Relaxed crystal structures

NiHg3 (P-3m1), relaxed in r2SCAN:
{"group": "P-3m1", "cell": {"a": 4.381, "c": 5.194}, "sites": [["Ni", "1a", 0, 0, 0], ["Hg", "1b", 0, 0, 0.5], ["Hg", "2d", "1/3", "2/3", 0.166]]}

NiHg3 (Cmmm), relaxed in r2SCAN:
{"group": "Cmmm", "cell": {"a": 4.393, "b": 13.23, "c": 2.926}, "sites": [["Ni", "2a", 0, 0, 0], ["Hg", "2c", 0.5, 0, 0.5], ["Hg", "4j", 0, 0.1737, 0.5]]}

NiBi3 (Pnma), relaxed in revTPSS:
{"group": "Pnma", "cell": {"a": 8.858, "b": 4.061, "c": 11.368}, "sites": [["Ni", "4c", 0.0865, 0.25, 0.5196], ["Bi", "4c", 0.2976, 0.25, 0.891], ["Bi", "4c", 0.3792, 0.25, 0.5912], ["Bi", "4c", 0.4102, 0.25, 0.1792]]}

NiPt3 (R-3m), relaxed in r2SCAN:
{"group": "R-3m", "cell": {"a": 2.739, "c": 53.258}, "sites": [["Ni", "6c", 0, 0, 0.0614], ["Pt", "6c", 0, 0, 0.1888], ["Pt", "6c", 0, 0, 0.3105], ["Pt", "6c", 0, 0, 0.4331]]}

NiPt3 (R-3m), relaxed in r2SCAN:
{"group": "R-3m", "cell": {"a": 2.74, "c": 106.332}, "sites": [["Ni", "6c", 0, 0, 0.0307], ["Ni", "6c", 0, 0, 0.4036], ["Pt", "6c", 0, 0, 0.0895], ["Pt", "6c", 0, 0, 0.1557], ["Pt", "6c", 0, 0, 0.2215], ["Pt", "6c", 0, 0, 0.2829], ["Pt", "6c", 0, 0, 0.3448], ["Pt", "6c", 0, 0, 0.4672]]}

NiHg3 (Fmmm), relaxed in r2SCAN:
{"group": "Fmmm", "cell": {"a": 8.691, "b": 26.169, "c": 5.98}, "sites": [["Ni", "4a", 0, 0, 0], ["Ni", "4b", 0, 0, 0.5], ["Ni", "8h", 0, 0.1677, 0], ["Hg", "8d", 0.25, 0, 0.25], ["Hg", "16k", 0.25, 0.1674, 0.25], ["Hg", "16m", 0, 0.0858, 0.2541], ["Hg", "8c", 0, 0.25, 0.25]]}

NiHg3 (Cmme), relaxed in r2SCAN:
{"group": "Cmme", "cell": {"a": 8.696, "b": 5.985, "c": 26.146}, "sites": [["Ni", "4g", 0, 0.25, 0.0856], ["Ni", "4g", 0, 0.25, 0.9157], ["Ni", "4g", 0, 0.25, 0.7471], ["Ni", "4g", 0, 0.25, 0.4176], ["Hg", "4c", 0, 0, 0], ["Hg", "4d", 0, 0, 0.5], ["Hg", "8m", 0, 0.0034, 0.1709], ["Hg", "8m", 0, -0.0003, 0.3354], ["Hg", "8l", 0.25, 0, 0.0852], ["Hg", "8l", 0.25, 0, 0.2528], ["Hg", "8l", 0.25, 0, 0.4178]]}
